Relaxed structures: Imma SiB3(100) on Fm-3m PbTe(100)

1 cell of SiB3(100) on 4 of PbTe(100), with [001] along [001]; the film is strained by +5.0% and +3.8% in the plane and −1.8% along its normal. The learned potential PET-MAD placed the film on the substrate, for up to three pairs of terminations. DFT then relaxed up to 6 Å on each side of the interface, with the rest of the substrate held and the rest of the film rigid, and the same atoms of each slab alone.

The interface (144 B, 28 Pb, 48 Si and 28 Te atoms), relaxed in r2SCAN+rVV10:
248
Lattice="4.6017 4.6017 0 -9.2034 9.2034 0 0 0 60.48" pbc="T T F"
Te 2.296 2.303 7.444
Te -2.306 6.905 7.444
Te 2.296 6.905 7.444
Te -2.306 11.506 7.444
Pb -0.006 0.011 7.593
Pb -4.607 4.613 7.593
Pb -0.006 4.613 7.593
Pb -4.607 9.214 7.593
Pb -2.298 2.302 10.566
Pb -6.9 6.903 10.566
Pb -2.298 6.903 10.566
Pb -6.9 11.505 10.566
Te 0 4.597 10.665
Te -4.602 9.199 10.665
Te 0 9.199 10.665
Te -4.602 13.801 10.665
Pb 0 0 13.958
Te -2.301 2.301 13.958
Te 2.301 2.301 13.958
Pb -4.602 4.602 13.958
Pb 0 4.602 13.958
Te -6.902 6.903 13.958
Te -2.301 6.902 13.958
Pb -4.602 9.203 13.958
Te 0 0 17.212
Pb -2.301 2.301 17.212
Pb 2.301 2.301 17.212
Te -4.602 4.602 17.212
Te 0 4.602 17.212
Pb -6.902 6.903 17.212
Pb -2.301 6.902 17.212
Te -4.602 9.203 17.212
Pb 0 0 20.466
Te -2.301 2.301 20.466
Te 2.301 2.301 20.466
Pb -4.602 4.602 20.466
Pb 0 4.602 20.466
Te -6.902 6.903 20.466
Te -2.301 6.902 20.466
Pb -4.602 9.203 20.466
Te -0.037 9.185 23.548
Pb 2.244 2.395 23.618
Te 0.017 4.629 23.607
Te 4.565 4.585 23.552
Pb -2.352 7.005 23.624
Te -4.585 9.233 23.605
Pb -2.292 2.564 23.751
Pb -6.891 7.167 23.754
Pb 2.317 3.78 26.863
Pb -2.317 8.344 26.864
Te 0.066 1.421 27.024
Te -4.567 5.991 27.009
Pb -2.384 3.597 27.087
Pb -6.994 8.209 27.088
Te 0.03 6.061 27.386
Te -4.562 10.654 27.385
Si 1.125 2.531 29.038
Si -3.521 7.089 29.032
B -1.861 4.126 29.413
B -0.633 5.398 29.436
B -6.484 8.749 29.413
B -5.216 9.982 29.436
B -0.199 3.739 29.979
B -2.299 5.781 29.981
B -4.829 8.313 29.976
B -6.872 10.412 29.984
B -1.615 3.038 30.826
B -2.951 4.334 30.818
B 0.441 5.173 30.849
Si 2.514 5.595 30.83
B -6.275 7.659 30.815
Si -0.427 8.509 30.828
B -7.571 8.995 30.828
Si -2.099 10.182 30.827
Si -5.014 13.124 30.832
B -0.894 6.468 30.859
B -4.141 9.716 30.856
B -5.437 11.051 30.851
B -0.23 3.757 31.789
B -2.287 5.739 31.79
B -4.868 8.322 31.787
B -6.85 10.378 31.793
B -1.974 4.001 32.289
B -0.554 5.484 32.3
B -6.606 8.634 32.289
B -5.123 10.054 32.299
Si 1.358 2.763 32.771
Si -3.882 6.727 32.765
Si 3.025 4.43 33.096
Si -0.948 9.661 33.096
B -2.841 3.123 33.52
B 0.314 6.367 33.527
B -7.484 7.767 33.519
B -4.243 10.925 33.526
B 2.034 5.995 34.061
B 0.04 8.096 34.063
B -2.511 10.652 34.062
B -4.614 12.64 34.062
B -1.859 2.755 34.979
Si 0.134 3.345 34.974
B -3.14 4.089 34.981
B 0.616 5.397 34.982
Si -2.654 6.138 34.98
B -0.668 6.735 34.982
B -6.507 7.471 34.98
Si -4.45 7.961 34.974
B -7.848 8.738 34.98
B -3.877 9.952 34.982
Si -7.271 10.723 34.983
B -5.22 11.22 34.981
B 2.034 6 35.908
B 0.041 8.092 35.911
B -2.518 10.658 35.907
B -4.61 12.636 35.91
B -2.834 3.122 36.435
B 0.312 6.367 36.436
B -7.481 7.775 36.435
B -4.244 10.919 36.436
Si 3.021 4.423 36.874
Si -0.943 9.674 36.875
Si 1.357 2.771 37.182
Si -3.884 6.724 37.185
B -1.944 4.015 37.627
B -0.581 5.472 37.625
B -6.591 8.667 37.628
B -5.138 10.023 37.625
B -0.216 3.751 38.154
B -2.311 5.734 38.151
B -4.868 8.297 38.154
B -6.861 10.394 38.15
B -1.576 3.049 39.081
B -2.92 4.318 39.081
B 0.395 5.17 39.08
Si 2.453 5.661 39.073
B -0.946 6.437 39.08
B -6.287 7.698 39.082
Si -0.368 8.423 39.083
B -7.571 9.036 39.081
B -4.159 9.657 39.079
Si -2.167 10.247 39.073
B -5.441 10.992 39.081
Si -4.955 13.041 39.08
B -0.217 3.755 40.007
B -2.309 5.733 40.009
B -4.869 8.301 40.008
B -6.861 10.393 40.011
B -1.944 4.016 40.535
B -0.579 5.474 40.534
B -6.59 8.668 40.535
B -5.135 10.024 40.534
Si 1.358 2.771 40.974
Si -3.881 6.724 40.974
Si 3.019 4.423 41.285
Si -0.944 9.674 41.282
B -2.837 3.12 41.725
B 0.312 6.366 41.728
B -7.483 7.772 41.725
B -4.245 10.918 41.727
B 0.042 8.093 42.249
B -4.611 12.637 42.25
B 2.035 5.996 42.254
B -2.517 10.654 42.254
B -1.859 2.755 43.178
Si 0.134 3.345 43.173
B -3.14 4.089 43.18
B 0.616 5.397 43.181
Si -2.654 6.138 43.179
B -0.668 6.735 43.181
B -6.507 7.471 43.179
Si -4.45 7.961 43.173
B -7.848 8.738 43.179
B -3.877 9.952 43.181
Si -7.271 10.723 43.182
B -5.22 11.22 43.18
B 2.034 6 44.107
B 0.041 8.092 44.11
B -2.518 10.658 44.106
B -4.61 12.636 44.108
B -2.834 3.122 44.633
B 0.312 6.367 44.635
B -7.481 7.775 44.634
B -4.244 10.919 44.634
Si 3.021 4.423 45.073
Si -0.943 9.674 45.074
Si 1.357 2.771 45.381
Si -3.884 6.724 45.384
B -1.944 4.015 45.826
B -0.581 5.472 45.824
B -6.591 8.667 45.827
B -5.138 10.023 45.824
B -2.311 5.734 46.349
B -6.861 10.394 46.349
B -0.216 3.751 46.353
B -4.868 8.297 46.353
B -1.576 3.049 47.28
B -2.92 4.318 47.28
B 0.395 5.17 47.279
Si 2.453 5.661 47.272
B -0.946 6.437 47.279
B -6.287 7.698 47.281
Si -0.368 8.423 47.282
B -7.571 9.036 47.28
B -4.159 9.657 47.278
Si -2.167 10.247 47.272
B -5.441 10.992 47.279
Si -4.955 13.041 47.279
B -0.215 3.754 48.196
B -2.31 5.734 48.196
B -4.873 8.3 48.197
B -6.856 10.393 48.198
B -1.941 4.014 48.736
B -0.583 5.474 48.735
B -6.595 8.669 48.735
B -5.131 10.023 48.734
Si 1.378 2.781 49.12
Si -3.895 6.708 49.119
Si 3.026 4.43 49.439
Si -0.945 9.663 49.437
B -2.82 3.119 49.948
B 0.294 6.367 49.949
B -7.488 7.787 49.945
B -4.238 10.903 49.946
B 2.032 5.986 50.438
B 0.042 8.104 50.439
B -2.501 10.653 50.435
B -4.623 12.641 50.438
Si 0.209 3.31 51.346
Si -2.73 6.171 51.346
Si -4.429 7.879 51.342
Si -7.29 10.809 51.346
B -1.789 2.734 51.401
B -3.1 4.136 51.386
B 0.572 5.35 51.385
B -0.737 6.749 51.402
B -6.469 7.511 51.381
B -7.871 8.818 51.4
B -3.852 9.872 51.396
B -5.252 11.178 51.386
B 2.025 5.928 52.271
B 0.053 8.155 52.273
B -2.442 10.657 52.268
B -4.672 12.627 52.273
B -2.955 2.968 52.662
B 0.434 6.514 52.665
B -7.633 7.649 52.66
B -4.083 11.035 52.664
Si 2.772 4.174 53.023
Si -5.299 5.301 53.055

The strained slab of Imma SiB3(100) alone (144 B and 48 Si atoms), relaxed in r2SCAN+rVV10:
192
Lattice="4.6017 4.6017 0 -9.2034 9.2034 0 0 0 38.4" pbc="T T F"
Si 1.491 2.898 7.078
Si -4.011 6.599 7.073
B -1.794 4.151 7.612
B -0.731 5.344 7.613
B -6.459 8.817 7.613
B -5.267 9.879 7.614
B -0.169 3.733 8.035
B -2.357 5.762 8.034
B -4.848 8.254 8.036
B -6.878 10.442 8.036
B -1.581 3.004 8.91
B -2.959 4.302 8.902
B 0.434 5.192 8.903
Si 2.508 5.58 8.924
B -0.945 6.49 8.911
B -6.309 7.651 8.903
Si -0.431 8.514 8.922
B -7.606 9.03 8.911
B -4.12 9.666 8.912
Si -2.095 10.178 8.923
B -5.417 11.045 8.904
Si -5.031 13.12 8.922
B -0.211 3.744 9.874
B -2.314 5.748 9.874
B -4.861 8.296 9.875
B -6.865 10.399 9.875
B -1.949 4.017 10.36
B -0.577 5.475 10.361
B -6.592 8.661 10.361
B -5.135 10.034 10.361
Si 1.355 2.761 10.872
Si -3.879 6.73 10.87
Si 3.019 4.424 11.179
Si -0.941 9.668 11.179
B -2.835 3.125 11.589
B 0.31 6.365 11.59
B -7.482 7.772 11.588
B -4.245 10.92 11.59
B 2.033 5.999 12.128
B 0.044 8.093 12.129
B -2.514 10.656 12.129
B -4.611 12.639 12.13
B -1.858 2.756 13.049
Si 0.134 3.346 13.044
Si -4.449 7.962 13.044
B -3.14 4.09 13.051
B 0.616 5.398 13.052
Si -2.654 6.139 13.05
B -0.668 6.736 13.052
B -6.507 7.471 13.05
B -7.848 8.739 13.05
B -3.877 9.953 13.052
Si -7.27 10.724 13.053
B -5.22 11.221 13.051
B 2.034 6.001 13.978
B 0.042 8.092 13.981
B -2.517 10.659 13.977
B -4.609 12.637 13.979
B -2.834 3.123 14.504
B 0.313 6.368 14.505
B -7.481 7.776 14.505
B -4.244 10.92 14.505
Si 3.022 4.424 14.944
Si -0.943 9.675 14.945
Si 1.358 2.772 15.252
Si -3.884 6.725 15.255
B -1.944 4.016 15.697
B -0.58 5.473 15.695
B -6.59 8.668 15.698
B -5.137 10.024 15.695
B -0.216 3.752 16.224
B -2.31 5.735 16.22
B -4.867 8.298 16.224
B -6.86 10.395 16.22
B 0.396 5.17 17.15
Si 2.453 5.661 17.143
B -0.945 6.438 17.15
B -4.159 9.658 17.149
Si -2.166 10.248 17.143
Si -4.954 13.042 17.149
B -1.576 3.05 17.151
B -2.919 4.319 17.151
B -6.286 7.699 17.151
Si -0.368 8.424 17.152
B -7.57 9.037 17.151
B -5.441 10.993 17.15
B -0.216 3.756 18.076
B -2.308 5.734 18.079
B -4.868 8.302 18.077
B -6.861 10.393 18.081
B -1.943 4.017 18.605
B -0.578 5.475 18.604
B -6.59 8.668 18.605
B -5.134 10.025 18.604
Si 1.358 2.772 19.044
Si -3.88 6.725 19.044
Si 3.019 4.424 19.354
Si -0.943 9.675 19.351
B -2.836 3.121 19.794
B 0.312 6.367 19.797
B -7.483 7.773 19.795
B -4.244 10.918 19.797
B 2.036 5.997 20.324
B 0.042 8.094 20.319
B -2.517 10.655 20.323
B -4.611 12.638 20.32
B -1.858 2.756 21.248
Si 0.134 3.346 21.243
B -3.14 4.09 21.25
Si -2.654 6.139 21.249
B -6.507 7.471 21.249
Si -4.449 7.962 21.243
B -7.848 8.739 21.249
B 0.616 5.398 21.251
B -0.668 6.736 21.25
B -3.877 9.953 21.251
Si -7.27 10.724 21.252
B -5.22 11.221 21.25
B 2.034 6.001 22.177
B 0.042 8.092 22.18
B -2.517 10.659 22.176
B -4.609 12.637 22.178
B -2.834 3.123 22.703
B 0.313 6.368 22.704
B -7.481 7.776 22.704
B -4.244 10.92 22.704
Si 3.022 4.424 23.143
Si -0.943 9.675 23.144
Si 1.358 2.772 23.451
Si -3.884 6.725 23.454
B -1.944 4.016 23.896
B -0.58 5.473 23.894
B -6.59 8.668 23.897
B -5.137 10.024 23.894
B -0.216 3.752 24.423
B -2.31 5.735 24.419
B -4.867 8.298 24.423
B -6.86 10.395 24.419
B -2.919 4.319 25.35
B 0.396 5.17 25.349
Si 2.453 5.661 25.342
B -0.945 6.438 25.349
B -7.57 9.037 25.35
B -4.159 9.658 25.348
Si -2.166 10.248 25.342
B -5.441 10.993 25.349
Si -4.954 13.042 25.348
B -1.576 3.05 25.35
B -6.286 7.699 25.35
Si -0.368 8.424 25.351
B -0.215 3.755 26.266
B -2.309 5.735 26.266
B -4.872 8.3 26.267
B -6.855 10.394 26.268
B -1.94 4.014 26.806
B -0.582 5.475 26.805
B -6.594 8.67 26.805
B -5.13 10.024 26.804
Si 1.378 2.782 27.189
Si -3.895 6.709 27.188
Si 3.026 4.431 27.509
Si -0.945 9.664 27.507
B -2.819 3.119 28.018
B 0.295 6.368 28.019
B -7.488 7.788 28.015
B -4.237 10.904 28.015
B 2.032 5.987 28.508
B 0.042 8.105 28.509
B -2.501 10.654 28.505
B -4.622 12.642 28.508
Si 0.21 3.311 29.416
Si -2.73 6.172 29.416
Si -4.428 7.88 29.412
Si -7.289 10.81 29.416
B -1.788 2.735 29.47
B -3.099 4.137 29.456
B 0.573 5.351 29.455
B -0.736 6.75 29.472
B -6.469 7.512 29.451
B -7.871 8.819 29.47
B -3.852 9.873 29.466
B -5.251 11.179 29.456
B 2.025 5.929 30.34
B 0.053 8.156 30.343
B -2.442 10.657 30.338
B -4.671 12.628 30.343
B -2.954 2.969 30.732
B 0.435 6.515 30.735
B -7.632 7.649 30.73
B -4.082 11.036 30.734
Si 2.773 4.174 31.093
Si -5.299 5.302 31.125

The interface (144 B, 28 Pb, 48 Si and 28 Te atoms), relaxed in r2SCAN+rVV10:
248
Lattice="4.6017 4.6017 0 -9.2034 9.2034 0 0 0 60.48" pbc="T T F"
Te 2.296 2.303 7.326
Te -2.306 6.905 7.326
Te 2.296 6.905 7.326
Te -2.306 11.506 7.326
Pb -0.006 0.011 7.476
Pb -4.607 4.613 7.476
Pb -0.006 4.613 7.476
Pb -4.607 9.214 7.476
Pb -2.298 2.302 10.448
Pb -6.9 6.903 10.448
Pb -2.298 6.903 10.448
Pb -6.9 11.505 10.448
Te 0 4.597 10.547
Te -4.602 9.199 10.547
Te 0 9.199 10.547
Te -4.602 13.801 10.547
Pb 0 0 13.841
Te -2.301 2.301 13.841
Te 2.301 2.301 13.841
Pb -4.602 4.602 13.841
Pb 0 4.602 13.841
Te -6.902 6.903 13.841
Te -2.301 6.902 13.841
Pb -4.602 9.203 13.841
Te 0 0 17.095
Pb -2.301 2.301 17.095
Pb 2.301 2.301 17.095
Te -4.602 4.602 17.095
Te 0 4.602 17.095
Pb -6.902 6.903 17.095
Pb -2.301 6.902 17.095
Te -4.602 9.203 17.095
Pb 0 0 20.349
Te -2.301 2.301 20.349
Te 2.301 2.301 20.349
Pb -4.602 4.602 20.349
Pb 0 4.602 20.349
Te -6.902 6.903 20.349
Te -2.301 6.902 20.349
Pb -4.602 9.203 20.349
Pb -2.351 6.712 23.398
Te 0.024 4.587 23.471
Pb 2.296 6.898 23.536
Pb -6.936 7.054 23.496
Te 0.008 9.135 23.49
Te -4.549 9.178 23.485
Pb -6.937 11.421 23.473
Te -4.634 13.73 23.457
Pb -1.949 8.701 26.238
Te 0.668 2.043 26.635
Pb -6.516 8.594 26.913
Pb -1.801 3.989 26.954
Te 0.263 6.207 27.116
Te -4.188 6.296 27.109
Te -4.339 10.733 27.166
Pb 3.987 5.191 28.583
Si -2.761 7.634 28.783
Si -0.952 9.474 28.865
B -2.468 3.448 29.232
B 0.889 6.773 29.212
B -6.977 7.952 29.223
B -3.66 11.315 29.233
B 2.509 6.434 29.761
B 0.477 8.399 29.816
B -2.028 10.895 29.813
B -3.982 12.932 29.785
B -1.363 3.189 30.622
Si 0.73 3.607 30.631
B 1.201 5.655 30.636
Si -2.079 6.401 30.629
Si -4.009 8.334 30.621
B -7.22 9.051 30.63
Si -6.804 11.145 30.647
B -2.697 4.458 30.673
B -0.097 6.932 30.688
B -5.956 7.716 30.66
B -3.486 10.317 30.693
B -4.759 11.622 30.658
B 2.603 6.367 31.573
B 0.535 8.352 31.621
B -2.059 10.945 31.616
B -4.037 13.016 31.59
B -2.327 3.486 32.113
B 0.888 6.619 32.115
B -6.915 8.083 32.114
B -3.787 11.298 32.125
Si -0.414 0.794 32.556
Si -1.061 9.347 32.586
Si -2.73 7.672 32.847
Si 1.257 2.453 32.904
B -1.455 4.376 33.326
B -0.007 5.732 33.325
B -6.021 8.947 33.326
B -4.665 10.392 33.329
B 0.261 4.009 33.866
B -1.735 6.109 33.851
B -4.289 8.668 33.852
B -6.391 10.657 33.87
B -1.16 3.41 34.784
B -2.444 4.749 34.783
B 0.968 5.37 34.781
Si 2.96 5.96 34.775
B -0.314 6.704 34.782
B -5.652 7.965 34.783
Si 0.172 8.753 34.782
B -6.996 9.234 34.783
B -3.681 10.085 34.782
Si -1.624 10.576 34.775
B -5.022 11.353 34.782
Si -4.444 13.338 34.785
B 0.258 4.013 35.709
B -1.734 6.105 35.713
B -4.293 8.671 35.709
B -6.385 10.649 35.711
B -1.463 4.38 36.237
B -0.008 5.737 36.236
B -6.02 8.932 36.237
B -4.655 10.39 36.236
Si 1.246 2.436 36.676
Si -2.718 7.687 36.676
Si -0.418 0.785 36.984
Si -1.058 9.339 36.987
B -2.356 3.485 37.427
B 0.882 6.63 37.429
B -6.913 8.036 37.427
B -3.764 11.282 37.43
B 2.61 6.366 37.955
B 0.516 8.349 37.952
B -2.041 10.912 37.956
B -4.035 13.009 37.951
B -1.38 3.183 38.881
Si 0.677 3.674 38.875
B -2.721 4.45 38.881
B 1.25 5.664 38.883
Si -2.144 6.436 38.884
B -0.093 6.933 38.882
B -5.935 7.671 38.88
Si -3.942 8.261 38.875
B -7.217 9.005 38.882
B -3.461 10.313 38.883
Si -6.731 11.054 38.881
B -4.744 11.651 38.883
B 2.609 6.37 39.808
B 0.517 8.348 39.81
B -2.042 10.916 39.809
B -4.035 13.007 39.812
B -2.354 3.487 40.336
B 0.883 6.631 40.336
B -6.91 8.038 40.335
B -3.764 11.283 40.336
Si -0.418 0.784 40.776
Si -1.055 9.339 40.775
Si 1.243 2.437 41.086
Si -2.719 7.687 41.083
B -1.464 4.38 41.529
B -0.011 5.735 41.526
B -6.02 8.931 41.528
B -4.657 10.387 41.526
B 0.26 4.009 42.055
B -1.734 6.106 42.051
B -4.293 8.667 42.055
B -6.387 10.65 42.051
B -1.16 3.41 42.983
B -2.444 4.749 42.982
B 0.968 5.37 42.98
Si 2.96 5.96 42.974
B -0.314 6.704 42.981
B -5.652 7.965 42.982
Si 0.172 8.753 42.98
B -6.996 9.234 42.982
B -3.681 10.085 42.981
Si -1.624 10.576 42.974
B -5.022 11.353 42.981
Si -4.444 13.338 42.984
B 0.258 4.013 43.908
B -1.734 6.105 43.912
B -4.293 8.671 43.908
B -6.385 10.649 43.91
B -1.463 4.38 44.436
B -0.008 5.737 44.435
B -6.02 8.932 44.436
B -4.655 10.39 44.435
Si 1.246 2.436 44.875
Si -2.718 7.687 44.875
Si -0.418 0.785 45.182
Si -1.058 9.339 45.185
B -2.356 3.485 45.626
B 0.882 6.63 45.628
B -6.913 8.036 45.625
B -3.764 11.282 45.628
B 2.61 6.366 46.154
B 0.516 8.349 46.151
B -2.041 10.912 46.155
B -4.035 13.009 46.15
B -1.38 3.183 47.08
Si 0.677 3.674 47.074
B -2.721 4.45 47.08
B 1.25 5.664 47.082
Si -2.144 6.436 47.083
B -0.093 6.933 47.081
B -5.935 7.671 47.079
Si -3.942 8.261 47.074
B -7.217 9.005 47.081
B -3.461 10.313 47.082
Si -6.731 11.054 47.08
B -4.744 11.651 47.081
B 2.62 6.362 48.004
B 0.515 8.351 47.989
B -2.044 10.914 47.99
B -4.036 13.017 48.006
B -2.36 3.482 48.528
B 0.89 6.637 48.537
B -6.91 8.035 48.527
B -3.759 11.287 48.537
Si -1.047 9.346 48.917
Si -0.422 0.771 48.992
Si -2.701 7.699 49.237
Si 1.237 2.433 49.264
B -1.488 4.392 49.726
B -6.003 8.913 49.726
B -4.632 10.389 49.75
B -0.008 5.766 49.75
B -1.761 6.14 50.213
B -4.254 8.636 50.218
B 0.244 4.016 50.257
B -6.382 10.644 50.255
B -7.028 9.174 51.148
B -1.228 3.369 51.151
B -2.533 4.743 51.163
B 0.99 5.391 51.202
B -0.318 6.792 51.209
B -5.656 7.864 51.163
Si 0.081 8.836 51.161
B -3.606 10.082 51.211
Si -1.559 10.475 51.161
B -5.008 11.39 51.202
Si 2.943 5.982 51.321
Si -4.413 13.339 51.323
B -1.665 6.016 51.957
B -4.388 8.736 51.956
B 0.251 3.953 52.088
B -6.449 10.651 52.086
B -1.36 4.498 52.435
B -5.903 9.038 52.438
B -0.173 5.593 52.479
B -4.809 10.228 52.479
Si 1.01 2.208 52.78
Si -0.574 0.621 53.287

The strained slab of Imma SiB3(100) alone (144 B and 48 Si atoms), relaxed in r2SCAN+rVV10:
192
Lattice="4.6017 4.6017 0 -9.2034 9.2034 0 0 0 38.4" pbc="T T F"
Si -2.878 7.461 6.796
Si -1.295 9.045 7.364
B -2.51 3.24 7.613
B 1.005 6.671 7.648
B -7.101 7.83 7.613
B -3.669 11.345 7.648
B 0.46 8.287 8.03
B -2.054 10.8 8.029
B 2.501 6.374 8.127
B -3.967 12.841 8.127
Si -2.123 6.372 8.741
Si -3.968 8.216 8.739
B -1.322 3.113 8.903
Si 0.739 3.511 8.928
B -2.694 4.414 8.902
B -5.926 7.645 8.902
B -7.227 9.018 8.904
Si -6.829 11.079 8.928
B 1.236 5.518 8.951
B -0.13 6.802 8.953
B -3.539 10.21 8.952
B -4.822 11.576 8.952
B 2.639 6.268 9.892
B 0.526 8.27 9.856
B -2.069 10.866 9.855
B -4.071 12.978 9.893
B -2.347 3.414 10.364
B 0.898 6.557 10.386
B -6.925 7.992 10.364
B -3.782 11.237 10.386
Si -1.09 9.249 10.819
Si -0.4 0.735 10.884
Si -2.758 7.581 11.091
Si 1.259 2.393 11.19
B -1.467 4.318 11.587
B -0.014 5.673 11.595
B -6.022 8.874 11.586
B -4.664 10.324 11.595
B 0.255 3.948 12.133
B -1.746 6.054 12.114
B -4.283 8.595 12.113
B -6.391 10.591 12.135
B 0.963 5.307 13.048
Si 2.956 5.897 13.043
B -0.319 6.641 13.05
Si 0.167 8.69 13.049
B -3.686 10.022 13.049
Si -1.628 10.513 13.043
B -5.026 11.29 13.049
B -1.164 3.347 13.051
B -2.448 4.686 13.05
B -5.657 7.902 13.051
B -7 9.171 13.05
Si -4.449 13.275 13.052
B 0.254 3.95 13.977
B -1.739 6.042 13.98
B -4.298 8.608 13.976
B -6.39 10.586 13.978
B -1.468 4.317 14.504
B -0.012 5.674 14.503
B -6.024 8.869 14.504
B -4.66 10.327 14.504
Si 1.242 2.373 14.943
Si -2.723 7.624 14.944
Si -0.423 0.722 15.251
Si -1.062 9.276 15.254
B -2.361 3.422 15.694
B 0.878 6.567 15.696
B -6.918 7.973 15.694
B -3.769 11.219 15.697
B 2.605 6.303 16.223
B 0.511 8.286 16.219
B -2.046 10.849 16.223
B -4.039 12.946 16.219
B -1.385 3.12 17.149
Si 0.673 3.611 17.142
B -2.725 4.387 17.149
B -0.098 6.87 17.15
B -5.939 7.608 17.148
Si -3.947 8.197 17.142
B -7.221 8.942 17.149
Si -6.735 10.991 17.148
B -4.749 11.588 17.15
B 1.245 5.601 17.15
Si -2.148 6.373 17.151
B -3.465 10.25 17.151
B 2.605 6.307 18.076
B 0.513 8.285 18.078
B -2.047 10.852 18.076
B -4.04 12.944 18.079
B -2.359 3.424 18.603
B 0.878 6.568 18.604
B -6.915 7.975 18.603
B -3.769 11.219 18.604
Si -0.422 0.721 19.043
Si -1.059 9.276 19.042
Si 1.239 2.373 19.353
Si -2.724 7.624 19.35
B -1.468 4.316 19.796
B -0.015 5.672 19.793
B -6.025 8.868 19.796
B -4.661 10.324 19.794
B 0.255 3.946 20.323
B -1.738 6.043 20.318
B -4.297 8.604 20.322
B -6.391 10.587 20.319
B -1.164 3.347 21.25
B -2.448 4.686 21.249
B 0.963 5.307 21.247
Si 2.956 5.897 21.242
B -0.319 6.641 21.249
B -5.657 7.902 21.25
Si 0.167 8.69 21.248
B -7 9.171 21.249
B -3.686 10.022 21.248
Si -1.628 10.513 21.242
B -5.026 11.29 21.248
Si -4.449 13.275 21.251
B 0.254 3.95 22.176
B -1.739 6.042 22.179
B -4.298 8.608 22.175
B -6.39 10.586 22.177
B -1.468 4.317 22.703
B -0.012 5.674 22.702
B -6.024 8.869 22.703
B -4.66 10.327 22.703
Si 1.242 2.373 23.142
Si -2.723 7.624 23.142
Si -0.423 0.722 23.45
Si -1.062 9.276 23.453
B -2.361 3.422 23.893
B 0.878 6.567 23.895
B -6.918 7.973 23.893
B -3.769 11.219 23.896
B 2.605 6.303 24.422
B 0.511 8.286 24.418
B -2.046 10.849 24.422
B -4.039 12.946 24.418
B -1.385 3.12 25.348
Si 0.673 3.611 25.341
B -2.725 4.387 25.348
B 1.245 5.601 25.349
B -0.098 6.87 25.349
B -5.939 7.608 25.346
Si -3.947 8.197 25.341
B -7.221 8.942 25.348
B -3.465 10.25 25.349
Si -6.735 10.991 25.347
B -4.749 11.588 25.349
Si -2.148 6.373 25.35
B 2.616 6.299 26.271
B 0.511 8.288 26.256
B -2.049 10.851 26.257
B -4.04 12.954 26.273
B -2.364 3.419 26.795
B 0.885 6.574 26.805
B -6.914 7.972 26.795
B -3.764 11.224 26.804
Si -1.052 9.283 27.185
Si -0.426 0.708 27.259
Si 1.232 2.37 27.532
Si -2.705 7.636 27.504
B -1.493 4.329 27.993
B -0.012 5.703 28.017
B -6.007 8.85 27.993
B -4.636 10.326 28.017
B 0.239 3.953 28.524
B -1.765 6.077 28.48
B -4.258 8.573 28.485
B -6.387 10.581 28.523
B -1.233 3.306 29.418
B -2.538 4.68 29.431
B -5.66 7.801 29.43
Si 0.076 8.773 29.428
B -7.033 9.111 29.415
Si -1.564 10.412 29.429
B 0.985 5.328 29.47
B -0.323 6.729 29.476
B -3.611 10.019 29.478
B -5.013 11.327 29.47
Si 2.938 5.919 29.589
Si -4.417 13.276 29.59
B -1.669 5.952 30.225
B -4.393 8.673 30.223
B 0.246 3.889 30.355
B -6.453 10.588 30.354
B -1.365 4.435 30.702
B -0.178 5.529 30.746
B -5.908 8.975 30.706
B -4.814 10.164 30.746
Si 1.006 2.145 31.047
Si 4.023 5.159 31.554
